Relaxed structures: P63/mmc V2AlC(0001) on R-3m Bi(0001)

7 cells of V2AlC(0001) on 3 of Bi(0001), with [1-540] along [10-10]; the film is strained by +2.8% and +2.8% in the plane and −1.8% along its normal. The learned potential PET-MAD placed the film on the substrate, for up to three pairs of terminations. DFT then relaxed up to 6 Å on each side of the interface, with the rest of the substrate held and the rest of the film rigid, and the same atoms of each slab alone.

The interface (14 Al, 18 Bi, 14 C and 28 V atoms), relaxed in r2SCAN+rVV10:
74
Lattice="0 7.8353 0 -6.7855 -3.9176 0 0 0 36" pbc="T T F"
Bi -2.268 -1.302 6.558
Bi -4.53 2.616 6.558
Bi -0.006 2.616 6.558
Bi -4.531 0.007 8.159
Bi -0.007 0.007 8.159
Bi -2.269 3.925 8.159
Bi -4.527 -2.613 10.706
Bi -2.265 1.305 10.706
Bi -0.003 5.223 10.706
Bi -4.529 2.613 12.298
Bi -0.009 2.614 12.309
Bi -2.272 -1.3 12.429
Bi -4.461 0.082 14.599
Bi -6.732 3.817 14.593
Bi -2.363 3.917 14.578
Bi -4.467 -2.512 16.275
Bi -2.192 1.21 16.277
Bi -0.133 5.214 16.279
V -5.516 -2.43 18.748
V -3.564 -0.169 18.673
V -1.625 2.084 18.749
V -4.529 2.621 18.707
V -2.593 4.855 18.672
V -0.645 7.099 18.671
V -6.445 0.376 18.75
C -2.267 -1.296 19.696
C -5.154 -0.747 19.746
C -0.346 0.929 19.745
C -3.241 1.495 19.742
C -6.148 2.069 19.742
C -1.3 3.763 19.746
C -4.198 4.3 19.742
V -3.868 -1.854 20.837
V -1.948 0.369 20.837
V -4.845 0.94 20.844
V -2.914 3.187 20.843
V -5.826 3.735 20.843
V -0.984 5.431 20.838
V -0.004 2.622 20.852
Al -5.498 -2.416 22.978
Al -3.559 -0.178 22.978
Al -6.467 0.382 22.978
Al -1.621 2.061 22.978
Al -4.529 2.621 22.978
Al -2.59 4.859 22.978
Al -0.651 7.098 22.978
V -3.883 -1.854 25.107
V -1.944 0.385 25.107
V -4.853 0.945 25.107
V -0.006 2.624 25.107
V -2.914 3.183 25.107
V -5.822 3.743 25.107
V -0.975 5.422 25.107
C -2.267 -1.292 26.2
C -5.175 -0.733 26.2
C -0.329 0.946 26.2
C -3.237 1.506 26.2
C -6.145 2.066 26.2
C -1.298 3.745 26.2
C -4.206 4.304 26.2
V -5.498 -2.413 27.291
V -3.559 -0.175 27.291
V -6.467 0.385 27.291
V -1.62 2.064 27.291
V -4.528 2.624 27.291
V -2.59 4.862 27.291
V -0.651 7.101 27.291
Al -3.879 -1.85 29.466
Al -1.94 0.389 29.466
Al -4.848 0.948 29.466
Al -0.002 2.627 29.466
Al -2.91 3.187 29.466
Al -5.818 3.747 29.466
Al -0.971 5.426 29.466

The strained slab of P63/mmc V2AlC(0001) alone (14 Al, 14 C and 28 V atoms), relaxed in r2SCAN+rVV10:
56
Lattice="0 7.8353 0 -6.7855 -3.9176 0 0 0 24" pbc="T T F"
V -5.499 -2.415 6.625
V -3.56 -0.177 6.625
V -6.468 0.383 6.625
V -1.621 2.062 6.625
V -4.529 2.622 6.625
V -2.591 4.86 6.625
V -0.652 7.099 6.625
C -2.267 -1.295 7.621
C -5.175 -0.735 7.621
C -0.328 0.944 7.621
C -3.236 1.504 7.621
C -6.144 2.063 7.621
C -1.297 3.742 7.621
C -4.205 4.302 7.621
V -3.881 -1.853 8.742
V -1.943 0.385 8.742
V -4.851 0.945 8.742
V -0.004 2.624 8.742
V -2.912 3.184 8.742
V -5.82 3.743 8.742
V -0.973 5.422 8.742
Al -5.497 -2.416 10.878
Al -3.558 -0.177 10.878
Al -6.467 0.383 10.878
Al -1.62 2.062 10.878
Al -4.528 2.621 10.878
Al -2.589 4.86 10.878
Al -0.65 7.099 10.878
V -3.882 -1.853 13.008
V -1.944 0.386 13.008
V -4.852 0.945 13.008
V -0.005 2.624 13.008
V -2.913 3.184 13.008
V -5.821 3.744 13.008
V -0.974 5.423 13.008
C -2.266 -1.292 14.101
C -5.175 -0.732 14.101
C -0.328 0.947 14.101
C -3.236 1.507 14.101
C -6.144 2.066 14.101
C -1.297 3.745 14.101
C -4.205 4.305 14.101
V -5.497 -2.412 15.191
V -3.558 -0.174 15.191
V -6.466 0.386 15.191
V -1.619 2.065 15.191
V -4.527 2.624 15.191
V -2.589 4.863 15.191
V -0.65 7.102 15.191
Al -3.878 -1.849 17.367
Al -1.939 0.389 17.367
Al -4.848 0.949 17.367
Al -0.001 2.628 17.367
Al -2.909 3.188 17.367
Al -5.817 3.747 17.367
Al -0.97 5.426 17.367

The interface (14 Al, 18 Bi, 14 C and 28 V atoms), relaxed in r2SCAN+rVV10:
74
Lattice="0 7.8353 0 -6.7855 -3.9176 0 0 0 36" pbc="T T F"
Bi -2.268 -1.302 6.532
Bi -4.53 2.616 6.532
Bi -0.006 2.616 6.532
Bi -4.531 0.007 8.133
Bi -0.007 0.007 8.133
Bi -2.269 3.925 8.133
Bi -4.527 -2.613 10.679
Bi -2.265 1.305 10.679
Bi -0.003 5.223 10.679
Bi -6.773 -1.329 12.313
Bi -2.296 -1.307 12.319
Bi -4.516 2.636 12.314
Bi -4.521 0.048 14.563
Bi -0.045 -0.027 14.564
Bi -2.22 3.888 14.558
Bi -4.523 5.221 16.008
Bi -2.264 1.304 16.333
Bi -0.005 5.223 16.509
Al -6.455 -0.391 18.857
Al -3.567 0.195 18.87
Al -0.64 0.727 18.871
Al -5.47 2.429 18.854
Al -2.561 2.997 18.869
Al -4.518 5.221 18.853
Al -1.622 5.797 18.855
V -4.835 -0.94 20.939
V -1.937 -0.372 20.948
V -3.866 1.866 20.948
V -0.963 2.419 20.949
V -5.808 4.109 20.938
V -2.908 4.66 20.938
V -6.779 1.305 20.95
C -6.131 -2.054 22.034
C -3.224 -1.495 22.035
C -5.161 0.744 22.032
C -2.255 1.305 22.039
C -4.194 3.544 22.034
C -1.287 4.103 22.032
C -0.316 6.904 22.032
V -6.452 -0.375 23.125
V -3.549 0.186 23.126
V -0.638 0.744 23.125
V -5.487 2.427 23.125
V -2.576 2.986 23.125
V -4.516 5.223 23.125
V -1.61 5.781 23.125
Al -4.839 -0.934 25.238
Al -1.931 -0.374 25.238
Al -6.778 1.305 25.238
Al -3.87 1.864 25.238
Al -0.962 2.424 25.238
Al -5.809 4.103 25.238
Al -2.901 4.663 25.238
V -6.455 -0.376 27.38
V -3.547 0.183 27.38
V -0.639 0.743 27.38
V -5.486 2.422 27.38
V -2.578 2.982 27.38
V -4.517 5.22 27.38
V -1.609 5.78 27.38
C -6.131 -2.054 28.473
C -3.223 -1.494 28.473
C -5.161 0.745 28.473
C -2.253 1.304 28.473
C -4.192 3.543 28.473
C -1.284 4.103 28.473
C -0.314 6.901 28.473
V -4.837 -0.934 29.482
V -1.929 -0.375 29.482
V -6.776 1.304 29.482
V -3.868 1.864 29.482
V -0.96 2.424 29.482
V -5.806 4.103 29.482
V -2.898 4.662 29.482

The strained slab of P63/mmc V2AlC(0001) alone (14 Al, 14 C and 28 V atoms), relaxed in r2SCAN+rVV10:
56
Lattice="0 7.8353 0 -6.7855 -3.9176 0 0 0 24" pbc="T T F"
Al -6.454 -0.373 6.718
Al -3.546 0.186 6.718
Al -0.637 0.746 6.718
Al -5.484 2.425 6.718
Al -2.576 2.985 6.718
Al -4.515 5.223 6.718
Al -1.607 5.783 6.718
V -4.84 -0.934 8.828
V -1.932 -0.374 8.828
V -6.779 1.305 8.828
V -3.871 1.864 8.828
V -0.963 2.424 8.828
V -5.81 4.103 8.828
V -2.902 4.663 8.828
C -6.132 -2.053 9.919
C -3.224 -1.493 9.919
C -5.162 0.745 9.919
C -2.254 1.305 9.919
C -4.193 3.543 9.919
C -1.285 4.103 9.919
C -0.316 6.902 9.919
V -6.454 -0.374 11.01
V -3.546 0.186 11.01
V -0.638 0.746 11.01
V -5.485 2.425 11.01
V -2.577 2.984 11.01
V -4.516 5.223 11.01
V -1.607 5.783 11.01
Al -4.839 -0.934 13.122
Al -1.931 -0.374 13.122
Al -6.777 1.305 13.122
Al -3.869 1.864 13.122
Al -0.961 2.424 13.122
Al -5.808 4.103 13.122
Al -2.9 4.662 13.122
V -6.455 -0.376 15.263
V -3.547 0.183 15.263
V -0.639 0.743 15.263
V -5.486 2.422 15.263
V -2.578 2.982 15.263
V -4.516 5.22 15.263
V -1.608 5.78 15.263
C -6.13 -2.054 16.356
C -3.222 -1.494 16.356
C -5.161 0.744 16.356
C -2.253 1.304 16.356
C -4.191 3.543 16.356
C -1.283 4.102 16.356
C -0.314 6.901 16.356
V -4.837 -0.935 17.366
V -1.929 -0.375 17.366
V -6.775 1.304 17.366
V -3.867 1.864 17.366
V -0.959 2.424 17.366
V -5.806 4.103 17.366
V -2.898 4.662 17.366
